Relaxed structures from a DFT study of one Ru atom on free-standing pristine monolayer 1H-MoS2

They can include metastable forms and reference structures, such as a clean host or a free molecule. Learned potentials proposed many of the starting structures, and made any amorphous part.

A slab (Mo27RuS54, net moment 2 μB), relaxed in r2SCAN+rVV10:
82
Lattice="14.2758 8.2421 0 -14.2758 8.2421 0 0 0 17" pbc="T T F"
S -0.072 3.84 6.907
S -7.849 6.316 6.931
S -4.745 6.391 6.938
S 4.683 6.356 6.946
S 7.836 6.355 6.937
S -1.634 6.503 6.918
S 1.539 6.563 6.878
S -12.377 9.04 6.881
S -9.244 8.998 6.854
S -6.252 9.124 6.935
S 6.234 9.103 6.935
S 9.29 9.062 6.891
S 12.409 9.122 6.901
S -3.164 9.199 6.935
S -0.037 9.231 6.935
S 3.122 9.186 6.938
S 7.898 11.847 6.939
S -7.962 11.863 6.946
S -4.784 11.911 6.938
S 1.557 11.941 6.944
S 4.744 11.874 6.935
S -1.608 11.961 6.942
S -3.26 3.629 6.98
S 3.076 3.556 7.015
S 11.032 6.408 6.953
S 3.239 14.601 6.954
S -0.008 14.721 6.956
Ru -0.954 2.191 8.5
Mo 1.282 2.379 8.5
Mo 4.715 4.525 8.5
Mo -4.811 4.561 8.5
Mo -1.652 4.734 8.5
Mo 1.524 4.876 8.5
Mo -9.379 7.234 8.5
Mo -6.298 7.288 8.5
Mo 6.254 7.276 8.5
Mo 9.387 7.284 8.5
Mo 12.617 7.345 8.5
Mo -3.19 7.372 8.5
Mo -0.044 7.414 8.5
Mo 3.123 7.36 8.5
Mo -10.682 9.784 8.5
Mo 10.777 9.923 8.5
Mo -7.821 10.011 8.5
Mo 7.805 10.006 8.5
Mo -4.729 10.086 8.5
Mo -1.603 10.132 8.5
Mo 1.547 10.114 8.5
Mo 4.699 10.06 8.5
Mo -6.392 12.785 8.5
Mo -3.216 12.833 8.5
Mo 3.182 12.794 8.5
Mo 6.346 12.755 8.5
Mo -0.024 12.877 8.5
Mo 1.652 15.526 8.5
S -3.26 3.629 10.02
S 3.076 3.556 9.985
S 11.032 6.408 10.047
S 3.239 14.6 10.046
S -0.008 14.721 10.045
S -0.071 3.841 10.093
S -7.849 6.316 10.069
S -4.745 6.391 10.062
S 4.682 6.356 10.054
S 7.836 6.355 10.063
S -1.634 6.503 10.082
S 1.539 6.563 10.122
S -12.377 9.04 10.119
S -9.244 8.998 10.146
S -6.252 9.124 10.065
S 6.234 9.103 10.065
S 9.29 9.063 10.109
S 12.409 9.122 10.1
S -3.164 9.199 10.065
S -0.037 9.231 10.065
S 3.122 9.185 10.062
S 7.898 11.847 10.061
S -7.962 11.863 10.054
S -4.785 11.911 10.062
S 1.557 11.941 10.056
S 4.744 11.874 10.065
S -1.608 11.961 10.058
